Relaxed point defects in Ga8SbAs7 (F-43m)

Each is one defect in a periodic cell, named by the atoms that it adds and removes. Nearby atoms may have rearranged, and its site needn't be the most stable one. Unless it was free, the lattice is the bulk crystal's, which may come from another functional.

One As vacancy (As27Ga32Sb4, charge -3), relaxed in r2SCAN:
63
Lattice="0 11.4559 0 -11.4559 0 0 0 0 11.4559" pbc="T T T"
Sb -11.447 0.01 0.015
As -5.7 0.026 0.008
As -8.545 2.914 0.046
As -2.83 2.874 0.032
As -11.431 5.758 0.008
As -8.583 8.628 0.032
Ga -1.38 4.329 1.433
Ga -7.128 10.077 1.434
Ga -4.273 1.447 1.461
Ga -9.944 1.513 1.494
Ga -7.142 4.316 1.518
Ga -10.012 7.186 1.46
Ga -4.227 7.229 1.502
Ga -1.488 9.97 1.488
As -8.566 0.044 2.894
As -2.847 0.01 2.89
As -11.413 2.891 2.894
As -5.662 2.927 2.912
As -8.53 5.797 2.912
As -2.791 5.756 2.862
As -11.448 8.611 2.89
As -5.701 8.666 2.862
Ga -1.388 1.427 4.321
Ga -7.165 1.538 4.274
Ga -9.919 4.292 4.272
Ga -1.52 7.307 4.311
Ga -4.149 9.936 4.311
Ga -10.03 10.069 4.322
Ga -4.172 4.381 4.394
Ga -7.075 7.285 4.397
Ga -5.794 5.662 5.629
Sb -0.005 5.75 5.738
Sb -5.706 11.452 5.737
As -0.002 -0.001 5.767
As -8.554 2.904 5.778
As -2.772 2.861 5.766
As -8.595 8.686 5.767
As -3.023 8.434 5.857
Ga -1.505 9.952 7.083
Ga -10.011 1.448 7.165
Ga -4.226 1.502 7.221
Ga -7.079 4.378 7.218
Ga -9.955 7.231 7.22
Ga -1.465 4.287 7.307
Ga -7.17 9.996 7.308
As -2.957 5.811 8.45
As -5.646 8.504 8.45
As -8.582 0.049 8.632
As -11.409 2.877 8.63
As -5.682 2.888 8.647
As -8.567 5.777 8.647
As -0.018 8.598 8.595
As -2.858 11.44 8.595
Ga -4.119 4.304 9.948
Ga -7.151 7.34 9.949
Ga -1.478 1.488 9.969
Ga -1.482 7.086 9.964
Ga -9.97 9.979 9.969
Ga -4.369 9.975 9.965
Ga -7.113 1.474 10.055
Ga -9.984 4.345 10.053
Sb -5.689 5.768 11.421
As -2.862 8.595 11.433

One As vacancy (As27Ga32Sb4, charge +1), relaxed in r2SCAN:
63
Lattice="0 11.4559 0 -11.4559 0 0 0 0 11.4559" pbc="T T T"
As -5.725 0.008 0.006
As -8.594 2.88 0.039
As -8.591 8.605 -0.001
Sb -11.361 0.217 0.199
Ga -1.674 4.562 1.164
Ga -7.173 4.296 1.43
Ga -9.993 7.162 1.447
Ga -7.173 10.053 1.421
Ga -4.337 1.452 1.456
Ga -4.247 7.272 1.461
Ga -1.424 10.014 1.457
Ga -9.978 1.884 1.859
As -8.593 5.689 2.847
As -11.447 8.598 2.849
As -2.914 11.407 2.845
As -8.579 0.055 2.877
As -5.762 2.865 2.862
As -2.895 5.754 2.886
As -5.764 8.587 2.873
Ga -9.974 3.871 3.845
Ga -1.421 7.183 4.243
Ga -7.153 1.431 4.295
Ga -4.336 4.271 4.274
Ga -7.182 7.129 4.306
Ga -4.252 9.895 4.272
Ga -10 10.03 4.256
Ga -1.758 1.11 4.617
Sb -11.36 5.529 5.511
As -8.578 2.851 5.673
As -5.724 5.721 5.72
As -2.819 8.546 5.736
As -8.601 8.591 5.718
As -2.915 2.882 5.776
As -11.419 11.428 5.756
Sb -5.682 11.412 5.772
Ga -7.172 4.307 7.131
Ga -9.971 7.137 7.129
Ga -10 1.472 7.153
Ga -1.424 4.27 7.169
Ga -4.3 7.151 7.151
Ga -7.225 9.961 7.222
Ga -1.421 9.994 7.19
Ga -4.253 1.456 7.289
As -8.6 0.01 8.592
As -11.447 2.878 8.585
As -5.763 2.857 8.598
As -8.59 5.73 8.58
As -2.83 5.731 8.554
As -11.414 8.594 8.59
As -5.72 8.595 8.589
As -2.82 11.448 8.637
Ga -4.246 4.268 9.913
Ga -1.421 1.484 9.999
Ga -9.993 4.28 10.02
Ga -7.215 7.228 9.957
Ga -1.429 7.192 9.99
Ga -4.3 10.033 10.033
Ga -9.971 10.057 10.047
Ga -7.182 1.422 10.054
As -2.895 2.841 11.43
As -11.416 5.766 11.416
Sb -5.686 5.766 11.418
As -2.83 8.628 11.452

One As vacancy (As27Ga32Sb4, charge -1), relaxed in r2SCAN:
63
Lattice="0 11.4559 0 -11.4559 0 0 0 0 11.4559" pbc="T T T"
As -8.611 8.585 0.013
As -2.838 8.612 -0.001
As -5.745 11.448 -0.001
As -8.623 2.833 0.06
Sb -11.386 0.195 0.212
Ga -1.699 4.515 1.21
Ga -7.195 10.048 1.431
Ga -4.321 1.366 1.492
Ga -7.209 4.252 1.471
Ga -10.014 7.148 1.48
Ga -4.258 7.259 1.464
Ga -1.49 10.03 1.491
Ga -10.068 1.901 1.932
As -8.624 0.039 2.903
As -2.829 0.026 2.913
As -5.747 2.846 2.881
As -8.615 5.672 2.89
As -2.922 5.741 2.916
As -5.751 8.606 2.88
As -0.004 8.61 2.864
Ga -10.052 3.811 3.832
Ga -1.124 1.705 4.014
Ga -4.196 9.962 4.232
Ga -7.175 1.427 4.3
Ga -7.175 7.142 4.288
Ga -1.429 7.184 4.252
Ga -10.036 10.039 4.343
Ga -4.319 4.234 4.36
Sb -11.385 5.518 5.534
As -0.025 0.029 5.699
As -8.62 2.825 5.69
As -2.824 2.813 5.697
As -5.743 5.727 5.734
As -8.593 8.576 5.736
As -2.825 8.564 5.734
Sb -5.672 11.416 5.768
Ga -10.035 1.386 7.144
Ga -7.193 4.296 7.137
Ga -9.979 7.132 7.142
Ga -4.293 7.153 7.149
Ga -1.389 10.041 7.142
Ga -4.195 1.498 7.22
Ga -1.489 4.236 7.152
Ga -7.212 9.963 7.222
As -5.75 2.847 8.579
As -0.003 2.864 8.573
As -8.61 5.715 8.599
As -2.837 5.727 8.571
As -11.431 8.59 8.595
As -5.722 8.583 8.6
As -8.593 11.448 8.608
As -2.826 11.45 8.618
Ga -4.257 4.263 9.926
Ga -7.177 1.442 10.043
Ga -1.428 1.475 9.998
Ga -10.013 4.247 10.036
Ga -7.22 7.214 9.97
Ga -1.423 7.173 10.009
Ga -4.293 10.034 10.029
Ga -9.98 10.044 10.053
As -2.922 2.809 11.442
As -11.433 5.73 11.453
Sb -5.718 5.732 11.451

One As vacancy (As27Ga32Sb4, charge -2, atomic moments summing to 0.6 μB), relaxed in r2SCAN:
63
Lattice="0 11.4559 0 -11.4559 0 0 0 0 11.4559" pbc="T T T"
Sb -11.443 0.014 0.015
As -5.694 0.025 0.008
As -8.55 2.907 0.04
As -2.823 2.876 0.032
As -11.432 5.764 0.007
As -8.581 8.634 0.032
Ga -1.373 4.33 1.432
Ga -7.127 10.085 1.432
Ga -4.26 1.446 1.456
Ga -9.944 1.514 1.493
Ga -7.149 4.308 1.509
Ga -10.011 7.197 1.456
Ga -4.228 7.229 1.49
Ga -1.48 9.977 1.49
As -8.566 0.045 2.898
As -2.847 0.008 2.895
As -11.413 2.892 2.898
As -5.67 2.927 2.912
As -8.53 5.788 2.912
As -2.787 5.77 2.857
As -11.449 8.611 2.895
As -5.687 8.671 2.857
Ga -1.389 1.428 4.315
Ga -7.171 1.541 4.278
Ga -9.916 4.287 4.278
Ga -4.167 4.381 4.349
Ga -7.075 7.29 4.349
Ga -1.523 7.31 4.319
Ga -4.146 9.935 4.319
Ga -10.029 10.068 4.315
Ga -5.781 5.675 5.669
Sb -0.004 5.749 5.739
Sb -5.708 11.453 5.739
As -0.002 -0.001 5.771
As -8.548 2.91 5.786
As -2.791 2.867 5.769
As -8.59 8.666 5.769
As -3.03 8.427 5.873
Ga -1.507 9.951 7.078
Ga -10.01 1.448 7.156
Ga -4.234 1.499 7.225
Ga -7.081 4.376 7.236
Ga -9.958 7.224 7.225
Ga -1.47 4.284 7.286
Ga -7.174 9.987 7.286
As -2.947 5.801 8.478
As -5.658 8.51 8.478
As -8.58 0.043 8.627
As -11.415 2.878 8.627
As -5.687 2.88 8.65
As -8.577 5.77 8.65
As -0.014 8.606 8.59
As -2.851 11.443 8.591
Ga -1.478 1.489 9.961
Ga -4.138 4.295 9.954
Ga -1.476 7.116 9.969
Ga -7.162 7.32 9.955
Ga -9.969 9.979 9.961
Ga -4.342 9.981 9.968
Ga -7.117 1.464 10.055
Ga -9.992 4.34 10.054
Sb -5.695 5.763 11.425
As -2.856 8.602 11.442

One Sb vacancy (As28Ga32Sb3, charge -3), loosely relaxed in r2SCAN:
63
Lattice="0 11.4559 0 -11.4559 0 0 0 0 11.4559" pbc="T T T"
As -5.744 -0.001 0.002
As -8.675 2.768 0.022
As -0.002 5.741 0.011
As -8.663 8.674 0.03
As -2.776 8.719 0.01
Ga -10.102 0.891 1.042
Ga -1.078 10.504 1.011
Ga -4.293 1.45 1.425
Ga -1.433 4.24 1.395
Ga -4.166 7.249 1.425
Ga -7.265 4.212 1.455
Ga -10.043 7.195 1.477
Ga -7.127 9.98 1.469
As -11.427 2.663 2.668
As -2.798 -0.001 2.761
As -2.834 5.72 2.844
As -0.054 8.694 2.768
As -5.755 2.87 2.859
As -8.608 5.705 2.867
As -5.671 8.557 2.88
As -8.605 11.401 2.852
Ga -1.44 1.417 4.247
Ga -7.245 1.476 4.224
Ga -10.012 4.158 4.166
Ga -1.424 7.245 4.195
Ga -4.181 10.013 4.203
Ga -4.293 4.307 4.277
Ga -7.156 7.149 4.304
Ga -10.045 9.971 4.284
As -8.635 2.843 5.726
As -2.853 2.876 5.712
As -5.73 5.723 5.731
Sb -0.012 5.717 5.738
As -2.839 8.592 5.717
Sb -5.737 11.448 5.724
As -0.01 11.443 5.718
As -8.607 8.576 5.763
Ga -7.198 4.316 7.148
Ga -4.297 7.176 7.149
Ga -10.077 1.43 7.207
Ga -4.234 1.489 7.208
Ga -7.261 9.998 7.246
Ga -1.451 10.045 7.201
Ga -1.451 4.201 7.261
Ga -10.019 7.286 7.31
As -2.862 0.027 8.615
As -5.738 2.886 8.572
As -8.642 5.726 8.627
As -2.853 5.748 8.586
As -5.76 8.591 8.593
As -8.666 -0.001 8.668
As -0.099 2.737 8.709
As -11.438 8.798 8.79
Ga -7.177 1.45 10.01
Ga -10.083 4.231 10.035
Ga -4.216 4.231 9.969
Ga -1.438 7.216 10.042
Ga -7.275 7.256 9.991
Ga -4.297 10.028 10.008
Ga -1.183 0.993 10.354
Ga -10.172 10.561 10.529
As -2.817 2.794 11.409
Sb -5.739 5.733 11.454

One Sb vacancy (As28Ga32Sb3, charge +1), relaxed in r2SCAN:
63
Lattice="0 11.4559 0 -11.4559 0 0 0 0 11.4559" pbc="T T T"
As -8.676 8.688 0
Ga -10.128 1.354 1.23
Ga -4.309 1.444 1.394
Ga -1.432 4.3 1.422
Ga -10.021 7.147 1.397
Ga -7.164 10.032 1.422
Ga -7.233 4.226 1.482
Ga -4.259 7.201 1.497
Ga -1.678 9.782 1.675
As -0.012 2.804 2.784
As -8.669 11.454 2.774
As -2.875 0.04 2.869
As -5.728 2.863 2.853
As -8.594 5.733 2.852
As -2.865 5.723 2.862
As -11.421 8.584 2.871
As -5.738 8.597 2.859
Ga -7.24 1.488 4.194
Ga -9.967 4.223 4.197
Ga -1.404 1.438 4.311
Ga -4.303 4.3 4.302
Ga -7.155 7.155 4.301
Ga -1.499 7.198 4.258
Ga -4.26 9.959 4.255
Ga -10.022 10.057 4.309
As -11.451 0.008 5.735
Sb -5.734 0.01 5.739
As -8.581 2.876 5.699
As -2.856 2.862 5.728
Sb -11.451 5.718 5.739
As -5.725 5.732 5.724
As -8.594 8.604 5.723
As -2.866 8.594 5.731
Ga -10.007 1.455 7.138
Ga -7.146 4.311 7.146
Ga -4.188 1.487 7.249
Ga -1.481 4.217 7.238
Ga -4.303 7.154 7.156
Ga -9.968 7.262 7.236
Ga -7.235 9.974 7.231
Ga -1.433 10.032 7.154
As -8.622 0.035 8.616
As -11.423 2.831 8.623
As -5.702 2.874 8.583
As -2.856 5.726 8.593
As -8.583 5.757 8.58
As -5.729 8.602 8.593
As -0.013 8.673 8.654
As -2.765 11.455 8.671
Ga -7.141 1.448 10.005
Ga -4.189 4.207 9.97
Ga -10.009 4.317 10
Ga -1.404 7.145 10.017
Ga -7.244 7.265 9.969
Ga -4.31 10.06 10.011
Ga -10.147 10.242 10.111
Ga -1.163 1.291 10.158
As -5.736 0.006 11.449
As -8.618 2.841 11.419
As -11.452 5.721 11.447
Sb -5.735 5.719 11.445
As -2.874 8.587 11.416
As -2.762 2.781 11.455

One Sb vacancy (As28Ga32Sb3, charge -1), loosely relaxed in r2SCAN:
63
Lattice="0 11.4559 0 -11.4559 0 0 0 0 11.4559" pbc="T T T"
As -5.706 0 0.003
As -2.735 2.711 0.016
Ga -1.52 10.372 1.087
Ga -10.059 1.366 1.206
Ga -1.437 4.28 1.407
Ga -10.088 7.232 1.414
Ga -7.16 10.034 1.412
Ga -4.306 1.466 1.472
Ga -7.233 4.26 1.481
Ga -4.245 7.207 1.479
As -0.097 8.781 2.678
As -8.653 0.012 2.784
As -11.452 2.785 2.768
As -8.637 5.764 2.835
As -2.896 0.009 2.866
As -5.763 2.892 2.882
As -2.849 5.735 2.86
As -5.735 8.59 2.86
Ga -7.244 1.497 4.241
Ga -9.977 4.237 4.204
Ga -1.444 7.291 4.162
Ga -10.091 10.038 4.232
Ga -4.246 9.977 4.243
Ga -1.447 1.416 4.282
Ga -4.278 4.305 4.31
Ga -7.178 7.16 4.293
As -0.002 0.013 5.731
As -8.621 2.871 5.73
As -5.726 5.734 5.722
Sb -0.03 5.734 5.723
As -8.635 8.616 5.694
As -2.851 8.594 5.714
Sb -5.711 0.014 5.756
As -2.829 2.866 5.753
Ga -10.068 1.483 7.212
Ga -7.149 4.305 7.153
Ga -4.276 7.145 7.151
Ga -9.978 7.253 7.224
Ga -7.234 9.974 7.197
Ga -1.432 10.037 7.17
Ga -4.144 1.473 7.286
Ga -1.407 4.158 7.298
As -8.585 0.04 8.58
As -5.686 2.866 8.595
As -8.623 5.723 8.588
As -2.828 5.704 8.593
As -5.763 8.571 8.564
As -11.443 8.691 8.677
As -2.739 11.425 8.731
As -0.102 2.647 8.803
Ga -7.128 1.432 10.014
Ga -10.077 4.239 9.971
Ga -4.141 4.171 9.99
Ga -7.258 7.227 9.962
Ga -1.441 7.179 10.038
Ga -4.309 9.978 9.999
Ga -10.107 10.318 10.112
Ga -1.116 0.734 10.678
As -8.583 2.871 11.411
Sb -5.718 5.705 11.437
As 0.001 5.724 11.443
As -8.672 8.693 11.431
As -2.889 8.592 11.453

One Sb vacancy (As28Ga32Sb3, charge -2, atomic moments summing to 0.6 μB), loosely relaxed in r2SCAN:
63
Lattice="0 11.4559 0 -11.4559 0 0 0 0 11.4559" pbc="T T T"
Ga -10.195 1.495 1.219
Ga -1.406 10.275 1.183
Ga -4.275 1.486 1.422
Ga -1.481 4.303 1.427
Ga -10.079 7.216 1.401
Ga -7.211 10.078 1.377
Ga -7.222 4.28 1.481
Ga -4.259 7.257 1.458
As -8.72 0.053 2.742
As -0.068 8.72 2.738
As -2.871 0.016 2.837
As -0.034 2.874 2.85
As -8.629 5.77 2.841
As -5.777 8.631 2.828
As -5.751 2.891 2.865
As -2.903 5.76 2.857
Ga -7.273 1.503 4.197
Ga -9.981 4.267 4.231
Ga -1.483 7.275 4.181
Ga -4.258 10.001 4.202
Ga -10.077 10.056 4.241
Ga -1.459 1.427 4.301
Ga -4.299 4.308 4.315
Ga -7.175 7.184 4.273
Sb -5.728 0.026 5.719
As -0.014 0.008 5.729
As -8.619 2.878 5.729
As -5.75 5.74 5.716
Sb -0.06 5.721 5.735
As -8.628 8.616 5.687
As -2.903 8.598 5.696
As -2.865 2.859 5.768
Ga -4.299 7.141 7.148
Ga -10.079 1.483 7.205
Ga -7.143 4.296 7.158
Ga -9.979 7.224 7.188
Ga -7.22 9.976 7.177
Ga -1.479 10.029 7.155
Ga -4.143 1.422 7.311
Ga -1.418 4.128 7.329
As -8.59 0.016 8.561
As -5.692 2.851 8.604
As -8.619 5.726 8.576
As -2.866 5.688 8.596
As -5.751 8.591 8.566
As -0.034 8.603 8.581
As -2.667 0.01 8.761
As -0.108 2.614 8.841
Ga -7.158 1.431 10.024
Ga -4.148 4.148 10.035
Ga -10.08 4.251 9.972
Ga -1.46 7.154 10.03
Ga -7.273 7.258 9.953
Ga -4.275 10.033 9.972
Ga -10.192 10.232 9.961
Ga -0.427 0.476 10.972
As -5.711 0.014 11.442
As -2.672 2.701 11.444
As -8.591 2.895 11.438
Sb -5.73 5.739 11.433
As -0.014 5.727 11.448
As -2.871 8.619 11.442
As -8.72 8.713 11.403

One Ga vacancy (As28Ga31Sb4, charge -3), relaxed in r2SCAN:
63
Lattice="0 11.4559 0 -11.4559 0 0 0 0 11.4559" pbc="T T T"
Sb -5.751 5.705 0.031
As -0.006 5.702 0.002
As -2.843 8.613 0
As -5.754 11.45 0.002
Sb -11.191 0.265 0.195
As -8.807 2.649 0.17
Ga -1.368 10.088 1.35
Ga -4.301 1.426 1.423
Ga -7.306 4.15 1.408
Ga -10.03 7.154 1.422
Ga -1.393 4.254 1.503
Ga -4.236 7.219 1.473
Ga -7.201 10.062 1.503
As -8.696 0.109 2.706
As -11.347 2.758 2.707
As -2.821 0.012 2.839
As -11.443 8.635 2.839
As -5.754 2.858 2.857
As -8.598 5.701 2.857
As -2.866 5.74 2.862
As -5.716 8.589 2.862
Ga -7.266 1.405 4.176
Ga -1.368 1.532 4.228
Ga -10.05 4.188 4.176
Ga -1.456 7.231 4.218
Ga -4.224 9.998 4.218
Ga -9.923 10.088 4.227
Ga -4.308 4.291 4.284
Ga -7.165 7.148 4.285
As -11.439 0.017 5.678
Sb -5.724 0.011 5.724
As -8.607 2.848 5.687
As -2.869 2.864 5.732
Sb -11.443 5.731 5.724
As -5.739 5.717 5.728
As -8.592 8.586 5.731
As -2.854 8.601 5.716
Ga -7.181 4.274 7.146
Ga -1.403 10.052 7.132
Ga -10.031 1.426 7.155
Ga -4.24 1.488 7.227
Ga -1.474 4.239 7.211
Ga -9.967 7.216 7.227
Ga -4.299 7.156 7.151
Ga -7.217 9.982 7.212
As -5.752 2.846 8.607
As -0.009 2.854 8.609
As -8.609 5.703 8.607
As -2.869 5.719 8.6
As -5.736 8.587 8.599
As -0.002 8.611 8.601
As -8.602 11.447 8.609
As -2.846 11.453 8.6
Ga -4.255 4.229 9.985
Ga -7.226 7.201 9.985
Ga -1.418 7.154 10.034
Ga -4.302 10.038 10.034
Ga -1.405 1.391 10.05
Ga -7.247 1.49 10.102
Ga -9.966 4.21 10.101
Ga -10.064 10.051 10.052
As -2.845 2.856 11.452
As -8.599 8.61 11.452

One Ga vacancy (As28Ga31Sb4, charge -1), loosely relaxed in r2SCAN:
63
Lattice="0 11.4559 0 -11.4559 0 0 0 0 11.4559" pbc="T T T"
As -2.892 2.877 0
Sb -5.753 5.702 0.014
As -8.578 8.565 0
As -2.804 8.652 0.014
As -8.813 2.643 0.089
Sb -11.107 0.35 0.302
Ga -4.317 1.409 1.414
Ga -7.31 4.146 1.422
Ga -10.046 7.139 1.414
Ga -1.44 4.286 1.465
Ga -4.227 7.228 1.475
Ga -7.169 10.016 1.466
Ga -1.356 10.1 1.455
As -0.009 2.712 2.682
As -8.742 11.448 2.682
As -5.76 2.846 2.841
As -8.61 5.695 2.841
As -2.864 0.004 2.857
As -2.876 5.74 2.875
As -11.451 8.591 2.857
As -5.714 8.58 2.875
Ga -7.291 1.431 4.137
Ga -10.024 4.162 4.136
Ga -1.481 7.227 4.242
Ga -4.227 9.974 4.243
Ga -1.429 1.473 4.263
Ga -4.318 4.297 4.287
Ga -7.158 7.138 4.287
Ga -9.982 10.028 4.262
Sb -5.741 0.004 5.704
As -8.62 2.835 5.666
As -2.881 2.866 5.733
Sb -11.451 5.714 5.703
As -5.742 5.714 5.726
As -8.59 8.574 5.732
As -2.854 8.601 5.744
As -0.006 11.45 5.696
Ga -10.043 1.413 7.131
Ga -7.179 4.276 7.131
Ga -4.298 7.158 7.147
Ga -4.229 1.491 7.241
Ga -1.492 4.256 7.202
Ga -9.964 7.226 7.241
Ga -7.2 9.964 7.202
Ga -1.405 10.05 7.17
As -8.578 0.009 8.569
As -11.447 2.878 8.569
As -5.747 2.858 8.591
As -8.597 5.707 8.591
As -2.865 5.743 8.591
As -5.713 8.591 8.592
As -2.795 0.019 8.661
As -11.436 8.66 8.661
Ga -4.257 4.255 9.957
Ga -7.201 7.199 9.958
Ga -1.418 7.171 10.038
Ga -4.285 10.038 10.038
Ga -7.21 1.472 10.065
Ga -1.366 1.542 10.091
Ga -9.984 4.246 10.065
Ga -9.914 10.091 10.091
As -0.016 5.709 11.445
As -5.747 11.44 11.444

One Ga vacancy (As28Ga31Sb4, charge -2, atomic moments summing to 0.6 μB), relaxed in r2SCAN:
63
Lattice="0 11.4559 0 -11.4559 0 0 0 0 11.4559" pbc="T T T"
As -2.864 2.878 0.005
Sb -5.752 5.704 0.026
As -0.005 5.698 0
As -8.577 8.592 0.005
As -2.827 8.629 0.007
As -5.757 11.451 0
As -8.81 2.645 0.127
Sb -11.198 0.258 0.202
Ga -4.308 1.42 1.417
Ga -7.313 4.142 1.403
Ga -10.035 7.148 1.417
Ga -1.377 10.079 1.42
Ga -1.41 4.271 1.499
Ga -4.234 7.222 1.475
Ga -7.184 10.045 1.499
As -8.725 0.054 2.696
As -11.402 2.731 2.697
As -5.764 2.849 2.844
As -8.606 5.692 2.844
As -2.845 0.009 2.853
As -2.874 5.742 2.87
As -11.446 8.611 2.853
As -5.713 8.582 2.871
Ga -7.284 1.413 4.155
Ga -1.401 1.51 4.242
Ga -10.042 4.172 4.155
Ga -1.472 7.228 4.233
Ga -4.228 9.984 4.233
Ga -9.946 10.054 4.242
Ga -4.317 4.289 4.281
Ga -7.166 7.138 4.281
As -11.446 0.01 5.675
Sb -5.731 0.011 5.717
As -8.615 2.84 5.677
As -2.877 2.867 5.732
Sb -11.445 5.724 5.716
As -5.738 5.717 5.725
As -8.589 8.579 5.732
As -2.85 8.606 5.736
Ga -10.037 1.419 7.143
Ga -7.18 4.275 7.136
Ga -1.395 10.061 7.148
Ga -4.235 1.492 7.232
Ga -1.484 4.249 7.207
Ga -9.963 7.22 7.232
Ga -4.298 7.158 7.153
Ga -7.207 9.971 7.207
As -8.58 0.006 8.59
As -2.82 0.01 8.63
As -11.449 2.876 8.59
As -5.748 2.854 8.596
As -8.601 5.707 8.596
As -2.863 5.733 8.602
As -11.446 8.635 8.63
As -5.723 8.592 8.602
Ga -4.258 4.243 9.973
Ga -7.213 7.197 9.973
Ga -1.41 7.161 10.043
Ga -4.294 10.045 10.043
Ga -7.226 1.495 10.085
Ga -1.399 1.488 10.055
Ga -9.96 4.229 10.085
Ga -9.967 10.057 10.055

One interstitial As atom (As29Ga32Sb4, charge +1), loosely relaxed in r2SCAN:
65
Lattice="0 11.4559 0 -11.4559 0 0 0 0 11.4559" pbc="T T T"
As -5.719 0.011 0.006
Sb -0.008 0.044 0.02
Sb -5.726 5.743 -0.001
As -0.018 5.754 0.019
As -8.61 8.63 0.03
As -2.878 8.605 0.022
Ga -4.272 1.445 1.406
Ga -1.449 4.311 1.441
Ga -10.032 7.163 1.449
Ga -7.16 10.034 1.385
Ga -9.983 1.542 1.47
Ga -7.213 4.262 1.475
Ga -4.241 7.216 1.498
Ga -1.483 9.987 1.481
As -8.631 11.397 2.743
As -5.734 2.849 2.828
As -5.707 8.655 2.816
As -2.848 0.027 2.855
As -11.445 2.916 2.871
As -8.568 5.746 2.874
As -2.889 5.731 2.902
As -0.016 8.596 2.861
Ga -7.142 1.27 4.043
Ga -7.143 7.271 4.237
Ga -4.192 9.962 4.22
Ga -1.42 1.463 4.276
Ga -9.9 4.234 4.274
Ga -4.321 4.234 4.306
Ga -1.441 7.177 4.253
Ga -10.05 10.061 4.27
As -8.634 2.474 5.48
As -2.85 2.872 5.74
As -5.675 5.872 5.717
As -2.83 8.581 5.706
As -8.616 8.679 5.715
Sb -5.676 11.431 5.698
As -0.056 11.443 5.701
Sb -11.379 5.744 5.781
As -8.008 5.554 6.649
Ga -7.051 3.479 6.969
Ga -10.077 1.344 7.148
Ga -1.493 10.072 7.144
Ga -4.177 1.429 7.199
Ga -1.474 4.277 7.205
Ga -4.244 7.231 7.207
Ga -7.209 10.02 7.19
Ga -10.121 7.477 7.271
As -2.828 0.03 8.611
As -11.417 2.894 8.553
As -2.843 5.756 8.598
As -5.691 8.679 8.582
As -8.605 11.447 8.595
As -5.617 2.715 8.673
As -0.132 8.74 8.656
As -8.754 6.149 8.842
Ga -1.44 1.532 9.961
Ga -10.036 4.331 10.029
Ga -4.226 4.296 9.966
Ga -9.988 10.015 10.004
Ga -4.269 10.072 10.038
Ga -7.191 1.381 10.061
Ga -1.444 7.184 10.06
Ga -7.1 7.396 10.071
As -8.584 2.895 11.435
As -2.856 2.889 11.431

One interstitial As atom (As29Ga32Sb4, charge +3), loosely relaxed in r2SCAN:
65
Lattice="0 11.4559 0 -11.4559 0 0 0 0 11.4559" pbc="T T T"
As -2.826 2.838 0.023
As -0.002 5.726 0.023
As -8.614 8.627 0.02
As -5.727 11.452 0.021
Ga -7.403 4.038 1.267
Ga -4.265 1.411 1.406
Ga -1.406 4.275 1.434
Ga -10.046 7.198 1.402
Ga -4.105 7.34 1.411
Ga -7.181 10.05 1.431
Ga -10.035 1.419 1.536
Ga -1.473 9.984 1.507
As -5.885 5.626 2.662
As -0.004 2.85 2.891
As -5.744 2.861 2.881
As -8.594 5.724 2.887
As -2.864 5.715 2.876
As -5.743 8.588 2.877
As -0.009 8.586 2.878
As -8.608 11.447 2.89
As -2.874 11.445 2.879
Ga -1.421 1.398 4.318
Ga -7.276 1.483 4.294
Ga -9.965 4.176 4.301
Ga -1.486 7.235 4.278
Ga -10.064 10.04 4.319
Ga -4.213 9.963 4.287
Ga -4.209 4.253 4.451
Ga -7.208 7.263 4.483
Sb -11.454 5.724 5.722
Sb -5.732 11.453 5.72
As -8.602 2.847 5.799
As -2.824 2.8 5.79
As -5.731 5.723 5.81
As -8.671 8.642 5.804
As -2.858 8.589 5.771
As -0.01 11.452 5.752
Ga -10.05 1.407 7.19
Ga -4.262 1.461 7.235
Ga -1.474 4.239 7.222
Ga -7.171 4.28 7.213
Ga -10 7.19 7.247
Ga -4.283 7.175 7.211
Ga -7.218 9.986 7.226
Ga -1.423 10.032 7.181
As -2.87 0 8.595
As -5.731 2.848 8.622
As -0.026 2.853 8.59
As -8.606 5.72 8.621
As -2.857 5.724 8.614
As -5.733 8.601 8.613
As -0.005 8.585 8.602
As -8.605 11.433 8.593
Ga -7.152 1.362 10
Ga -1.484 1.468 9.966
Ga -4.165 4.161 9.965
Ga -10.094 4.303 9.997
Ga -1.4 7.141 10.019
Ga -7.292 7.287 9.962
Ga -9.986 9.969 9.967
Ga -4.313 10.059 10.013
As -8.756 2.701 11.337
Sb -5.755 5.704 11.377
As -2.802 8.657 11.383
Sb -0.018 11.436 11.448

One interstitial As atom (As29Ga32Sb4, charge -1), loosely relaxed in r2SCAN:
65
Lattice="0 11.4559 0 -11.4559 0 0 0 0 11.4559" pbc="T T T"
Sb -11.439 0.073 0.077
Ga -4.349 1.398 1.406
Ga -7.201 4.268 1.45
Ga -1.637 4.496 1.373
Ga -10.061 7.201 1.391
Ga -4.254 7.225 1.441
Ga -7.096 9.904 1.399
Ga -9.679 1.416 1.47
Ga -1.529 10.004 1.486
As -1.074 2.388 2.181
As -8.57 5.805 2.788
As -5.762 8.482 2.843
As -0.029 8.612 2.843
As -8.422 11.302 2.841
As -5.758 2.864 2.85
As -2.95 5.825 2.905
As -3.069 11.296 2.884
As -10.521 2.293 3.533
Ga -1.507 7.263 4.248
Ga -1.745 1.391 4.29
Ga -7.213 1.472 4.253
Ga -4.362 4.318 4.298
Ga -9.812 4.386 4.254
Ga -7.206 7.16 4.302
Ga -4.369 9.841 4.255
Ga -10.048 10.064 4.261
As -0.101 0.023 5.668
As -5.785 5.74 5.739
Sb -0.024 5.72 5.681
As -8.645 8.598 5.718
As -2.899 8.59 5.749
Sb -5.743 11.429 5.739
As -8.523 2.897 5.782
As -2.958 2.901 5.774
Ga -10.07 1.445 7.089
Ga -4.33 7.152 7.147
Ga -1.43 10.033 7.142
Ga -4.253 1.442 7.229
Ga -1.496 4.245 7.198
Ga -7.139 4.282 7.211
Ga -10.014 7.203 7.194
Ga -7.269 9.975 7.21
As -5.754 2.818 8.572
As -0.032 2.859 8.58
As -8.627 5.722 8.58
As -2.897 5.719 8.566
As -5.768 8.59 8.575
As -0.035 8.577 8.575
As -8.67 11.45 8.568
As -2.845 11.451 8.609
Ga -4.325 4.225 9.893
Ga -7.201 1.403 9.981
Ga -1.508 1.511 10.015
Ga -10.082 4.309 10.013
Ga -7.262 7.212 9.951
Ga -1.476 7.161 9.994
Ga -10.064 9.988 9.974
Ga -4.323 10.033 9.996
As -8.563 2.906 11.389
As -2.991 2.894 11.39
Sb -5.734 5.746 11.404
As -0.048 5.759 11.441
As -8.624 8.603 11.41
As -2.874 8.615 11.427
As -5.775 11.429 11.418
